Relaxed crystal structures

AgSe2Br6 (P-1), relaxed in r2SCAN+rVV10:
{"group": "P-1", "cell": {"a": 4.159, "b": 7.82, "c": 8.804, "alpha": 102.38, "beta": 102.81, "gamma": 88.93}, "sites": [["Ag", "1a", 0, 0, 0], ["Se", "2i", 0.3495, 0.2361, 0.236], ["Br", "2i", 0.0755, 0.4949, 0.2104], ["Br", "2i", 0.2535, 0.1963, 0.4766], ["Br", "2i", 0.3388, 0.1513, 0.8478]]}

Ag2MnSnSe4 (Pmn21), relaxed in r2SCAN+rVV10:
{"group": "Pmn2_1", "cell": {"a": 8.224, "b": 7.401, "c": 6.976}, "sites": [["Ag", "4b", 0.2549, 0.3201, 0], ["Mn", "2a", 0, 0.8424, -0.0257], ["Sn", "2a", 0, 0.1659, 0.4808], ["Se", "4b", 0.2524, 0.3405, 0.3724], ["Se", "2a", 0, 0.8506, 0.3372], ["Se", "2a", 0, 0.1586, 0.8464]]}

AgMn2GaSe4 (Pmn21), relaxed in r2SCAN+rVV10:
{"group": "Pmn2_1", "cell": {"a": 8.284, "b": 7.014, "c": 6.763}, "sites": [["Mn", "4b", 0.2516, 0.3294, 0], ["Ag", "2a", 0, 0.8434, 0.0028], ["Ga", "2a", 0, 0.1774, 0.4965], ["Se", "4b", 0.2376, 0.3332, 0.3719], ["Se", "2a", 0, 0.8494, 0.3915], ["Se", "2a", 0, 0.1912, 0.8531]]}

AgCo2GaSe4 (Pmn21), relaxed in r2SCAN+rVV10:
{"group": "Pmn2_1", "cell": {"a": 8.03, "b": 6.838, "c": 6.593}, "sites": [["Co", "4b", 0.2526, 0.3341, 0], ["Ag", "2a", 0, 0.8427, 0.0102], ["Ga", "2a", 0, 0.1797, 0.502], ["Se", "4b", 0.2398, 0.3426, 0.3642], ["Se", "2a", 0, 0.8384, 0.4039], ["Se", "2a", 0, 0.1994, 0.8688]]}

CoSe (P63mc), relaxed in r2SCAN+rVV10:
{"group": "P6_3mc", "cell": {"a": 3.874, "c": 6.428}, "sites": [["Co", "2b", "1/3", "2/3", 0], ["Se", "2b", "1/3", "2/3", 0.3729]]}

Mn2AgAsSe (Cm), relaxed in r2SCAN+rVV10:
{"group": "Cm", "cell": {"a": 7.371, "b": 4.267, "c": 7.184, "beta": 106.67}, "sites": [["Mn", "2a", 0, 0, 0], ["Mn", "2a", 0.2831, 0, 0.7234], ["Ag", "2a", 0.553, 0, 0.4793], ["As", "2a", 0.9227, 0, 0.6312], ["Se", "2a", 0.3632, 0, 0.0997]]}

RbAgMn3Se4 (P2), relaxed in r2SCAN+rVV10:
{"group": "P2", "cell": {"a": 5.913, "b": 5.918, "c": 7.817, "beta": 114.03}, "sites": [["Ag", "1a", 0, 0, 0], ["Mn", "1a", 0, 0.5047, 0], ["Mn", "1c", 0.5, -0.0008, 0], ["Mn", "1c", 0.5, 0.5023, 0], ["Se", "2e", 0.8481, 0.2658, 0.2091], ["Se", "2e", 0.3791, 0.7364, 0.2114], ["Rb", "1d", 0.5, 0.2349, 0.5]]}

RbAgMn3Se4 (Cmm2), relaxed in r2SCAN+rVV10:
{"group": "Cmm2", "cell": {"a": 5.873, "b": 14.363, "c": 11.893}, "sites": [["Ag", "4c", 0.25, 0.25, 0], ["Mn", "4c", 0.25, 0.25, 0.2493], ["Mn", "4c", 0.25, 0.25, 0.4972], ["Mn", "4c", 0.25, 0.25, 0.7505], ["Se", "4e", 0, 0.3585, 0.144], ["Se", "4e", 0, 0.1486, 0.3771], ["Se", "4e", 0, 0.35, 0.6197], ["Se", "4e", 0, 0.1418, 0.8554], ["Rb", "2a", 0, 0, 0.1022], ["Rb", "2a", 0, 0, 0.6207]]}

KAgMn3Se4 (Cmm2), relaxed in r2SCAN+rVV10:
{"group": "Cmm2", "cell": {"a": 5.847, "b": 13.98, "c": 11.843}, "sites": [["Ag", "4c", 0.25, 0.25, 0], ["Mn", "4c", 0.25, 0.25, 0.2498], ["Mn", "4c", 0.25, 0.25, 0.4976], ["Mn", "4c", 0.25, 0.25, 0.7505], ["Se", "4e", 0, 0.3621, 0.1439], ["Se", "4e", 0, 0.1452, 0.3778], ["Se", "4e", 0, 0.3535, 0.6201], ["Se", "4e", 0, 0.138, 0.8551], ["K", "2a", 0, 0, 0.0977], ["K", "2a", 0, 0, 0.6237]]}

AgVP2Se6 (C2), relaxed in r2SCAN+rVV10:
{"group": "C2", "cell": {"a": 6.316, "b": 11.059, "c": 7.027, "beta": 106.56}, "sites": [["V", "2a", 0, 0.333, 0], ["Ag", "2a", 0, 0.6829, 0], ["P", "4c", 0.0484, 0.0089, 0.1637], ["Se", "4c", 0.7414, 0.9904, 0.2476], ["Se", "4c", 0.2161, 0.1831, 0.2594], ["Se", "4c", 0.2755, 0.8539, 0.2531]]}
